Relaxed surfaces of KBiO2 (C2/c)

Miller indices refer to the conventional cell with roughly a = 7.8 Å, b = 7.9 Å, c = 6.0 Å, beta = 124.5°. A slab's termination, or an adsorbate's site, needn't be the most stable one. Unless it was free, the lattice is the bulk crystal's, which may come from another functional.

A (21-1) slab (12 Bi, 12 K and 24 O atoms), relaxed in r2SCAN:
48
Lattice="9.8323 0 0 4.511 8.8705 0 0 0 25.4385" pbc="T T F"
Bi 10.76 6.081 7.868
K 12.896 8.867 7.901
Bi 8.092 8.351 8.105
O 12.724 6.243 8.206
O 10.288 8.085 8.388
O 5.692 8.814 8.366
K 5.317 6.258 8.675
O 7.878 6.38 8.921
Bi 8.283 4.381 9.594
O 10.417 4.953 9.622
K 3.198 3.906 9.732
O 3.515 0.64 9.802
Bi 1.198 0.855 10.207
O 5.923 4.13 10.169
O 8.713 0.636 10.512
K 6.055 1.23 10.467
O 5.653 7.99 11.322
Bi 13.134 7.61 11.422
K 8.4 7.427 11.487
O 8.296 4.606 11.637
O 10.941 7.866 12.004
Bi 6.006 4.734 12.147
O 3.729 4.302 12.385
K 10.888 5.014 12.411
K 8.777 2.137 13.028
O 6.104 2.849 13.054
Bi 3.827 2.417 13.292
O 13.234 8.155 13.435
O 1.536 2.545 13.801
Bi 11.042 8.411 14.016
K 5.943 8.595 13.951
O 8.691 8.031 14.116
O 10.951 6.515 14.927
K 3.777 5.92 14.971
Bi 8.634 6.296 15.231
O 3.909 3.021 15.269
O 6.317 6.511 15.637
K 6.635 3.245 15.706
O 9.248 2.198 15.817
Bi 1.549 2.769 15.844
O 1.955 0.771 16.518
K 4.515 0.892 16.764
O 8.651 7.207 17.073
O 4.055 7.936 17.05
O 6.941 0.908 17.233
Bi 6.251 7.67 17.333
K 11.28 7.154 17.537
Bi 8.905 1.07 17.57

A (001) slab (6 Bi, 6 K and 12 O atoms), relaxed in r2SCAN:
24
Lattice="5.5927 0 0 -0.078 5.5922 0 0 0 28.0459" pbc="T T F"
K 2.793 4.047 7.748
O 2.195 1.204 7.873
Bi 0.204 1.056 7.993
O -0.048 4.553 8.123
O 0.12 0.868 10.175
K 2.964 1.39 10.367
Bi -0.016 4.321 10.364
O 3.517 4.107 10.45
O 5.188 4.559 12.696
K 0.236 1.681 12.799
Bi 3.125 4.322 12.777
O 3.012 2.24 12.959
O 3.215 4.074 15.086
K 0.399 4.634 15.247
Bi 3.102 1.992 15.269
O 1.039 1.756 15.35
O 2.71 2.208 17.596
Bi 0.65 1.994 17.682
K 3.263 4.924 17.679
O 0.515 5.446 17.871
O 0.683 1.762 19.923
Bi 0.43 5.259 20.053
O 4.033 5.11 20.173
K 3.434 2.268 20.298

A (11-2) slab (8 Bi, 8 K and 16 O atoms), relaxed in r2SCAN:
32
Lattice="5.5927 0 0 -2.5571 10.0232 0 0 0 27.4466" pbc="T T F"
O 2.033 4.987 8.168
Bi 4.013 4.968 8.226
K 1.347 7.243 9.246
O -1.326 6.648 9.491
K 1.282 3.374 10.014
O 4.156 3.907 10.128
O 2.123 9.42 10.626
Bi -1.473 9.451 10.725
Bi -1.368 5.565 11.469
O 0.699 5.669 11.632
O 1.284 1.242 11.826
K 4.041 1.741 11.841
K 1.363 8.036 12.71
O -1.355 8.585 12.72
O -0.954 4.098 13.299
Bi 1.086 4.275 13.506
Bi 1.237 0.346 13.941
O 3.277 0.524 14.147
O 1.121 6.06 14.726
K -1.597 6.609 14.737
K 3.875 2.88 15.606
O 1.039 3.38 15.621
O -0.933 8.976 15.814
Bi 1.134 9.079 15.977
Bi 1.24 5.194 16.721
O 3.236 5.225 16.821
O 3.76 0.714 17.318
K 1.042 1.247 17.433
O 1.092 7.997 17.955
K -1.581 7.402 18.2
Bi 1.346 9.676 19.22
O -2.266 9.657 19.279

A (15-1) slab (14 Bi, 14 K and 28 O atoms), relaxed in r2SCAN:
56
Lattice="6.6011 0 0 0.0123 15.0805 0 0 0 27.1611" pbc="T T F"
Bi 5.846 13.297 7.792
K 2.198 10.498 8.409
O 4.473 11.824 8.526
O 5.156 14.792 8.898
O 0.544 12.459 9.208
Bi 4.917 7.759 9.32
O 6.572 9.407 9.308
K 2.821 13.969 9.638
K 1 4.977 9.988
O 3.293 6.385 10.151
O 3.945 9.372 10.246
Bi 5.56 10.989 10.166
Bi 3.736 2.277 10.777
O 5.326 3.895 10.856
O 5.923 6.923 10.935
K 1.636 8.305 11.211
K 6.268 14.512 11.289
O 2.039 0.738 11.519
Bi 4.284 5.47 11.749
O 2.682 3.807 11.765
O 3.939 13.365 12.222
O 4.619 1.369 12.435
Bi 2.317 11.702 12.378
K 0.374 2.695 12.68
K 4.954 8.8 13.011
O 0.681 10.194 13.151
Bi 2.997 14.981 13.157
O 1.345 13.281 13.31
O 2.63 7.759 13.851
Bi 0.979 6.06 14.004
O 3.294 10.847 14.01
K 5.622 12.241 14.15
K 3.59 3.265 14.481
O 5.945 4.591 14.726
Bi 1.658 9.339 14.783
O 0.037 7.676 14.939
Bi 6.28 0.491 15.412
O 1.281 2.153 15.396
O 1.924 5.222 15.642
K 4.309 6.529 15.873
K 2.34 12.736 15.95
O 4.654 14.118 16.226
O 5.238 2.065 16.305
Bi 0.227 3.684 16.384
O 0.03 11.669 16.915
Bi 5.017 10.052 16.995
O 0.682 14.656 17.01
K 2.963 0.984 17.173
K 1.154 7.072 17.523
Bi 5.659 13.282 17.841
O 4.004 11.634 17.853
O 3.431 8.582 17.953
O 5.42 6.249 18.263
O 6.103 9.217 18.635
K 1.778 10.542 18.752
Bi 4.731 7.744 19.37

A (13-1) slab (10 Bi, 10 K and 20 O atoms), relaxed in r2SCAN:
40
Lattice="6.6011 0 0 -1.3128 9.5927 0 0 0 27.9518" pbc="T T F"
Bi 4.534 7.842 7.846
O 3.839 9.485 8.721
O 3.173 6.492 8.801
K 0.906 5.141 8.859
O -0.76 7.225 9.363
K 1.506 8.741 9.561
O 5.313 4.25 9.975
Bi 3.717 2.629 10.153
Bi 4.254 5.934 10.558
O 2.676 4.334 10.86
O 2.037 1.271 11.136
K 4.944 9.543 11.123
O 4.611 2.032 11.937
K 0.38 3.366 11.948
O 2.608 8.549 12.203
Bi 0.983 6.93 12.608
Bi 2.977 0.687 12.894
O 0.015 8.639 13.294
O -0.64 5.567 13.604
K 3.646 4.168 13.663
O 1.965 6.339 14.348
K 4.281 7.737 14.289
O 1.311 3.266 14.657
Bi 6.262 1.626 15.058
Bi 0.342 4.976 15.343
O 5.318 3.356 15.749
O 4.628 0.281 16.015
K 0.945 8.54 16.004
O 0.601 1.042 16.815
K 2.982 2.363 16.829
O 5.25 7.572 17.092
Bi 3.672 5.971 17.394
Bi 4.209 9.277 17.799
O 2.613 7.656 17.977
K -0.18 3.164 18.391
O 2.086 4.68 18.589
K 0.419 6.764 19.093
O 4.088 2.42 19.231
O 4.753 5.413 19.151
Bi 3.392 4.063 20.106

A (11-3) slab (12 Bi, 12 K and 24 O atoms), relaxed in r2SCAN:
48
Lattice="5.5927 0 0 2.9576 15.1524 0 0 0 26.2263" pbc="T T F"
O 2.081 9.785 8.066
K 1.396 3.343 8.244
Bi 4.054 9.733 8.176
O 4.196 3.803 8.476
K 6.956 12.173 8.752
O 4.308 11.633 9.071
Bi 4.368 5.6 9.319
O 6.466 5.679 9.482
O 7.668 14.592 9.655
Bi 4.072 14.682 9.753
K 6.899 8.383 10.096
K 4.062 1.959 10.341
O 4.162 9.096 10.275
O 1.294 1.532 10.408
Bi 4.197 11.006 11.216
O 4.57 4.934 11.382
O 6.261 11.158 11.429
Bi 1.114 4.88 11.588
O 4.169 14.276 11.894
K 6.885 13.722 11.995
O 1.381 6.8 12.328
K 4.032 7.465 12.473
Bi 1.232 1.114 12.713
O 3.271 1.342 12.872
O 4.567 9.97 13.354
Bi 6.606 10.199 13.514
K 3.806 3.848 13.754
O 6.457 4.512 13.898
K 3.911 12.743 14.231
O 6.627 12.189 14.333
Bi 6.724 6.433 14.638
O 1.577 0.155 14.797
O 3.268 6.379 14.844
Bi 3.641 0.307 15.011
O 6.544 9.78 15.818
K 3.776 9.353 15.886
O 3.676 2.217 15.952
K 0.939 2.93 16.13
Bi 6.724 11.783 16.473
O 3.128 11.873 16.571
O 1.372 5.633 16.745
Bi 3.47 5.712 16.908
O 6.488 14.832 17.155
K 3.84 14.292 17.475
O 3.642 7.51 17.75
K 6.442 7.97 17.983
Bi 3.784 1.579 18.05
O 5.757 1.527 18.16
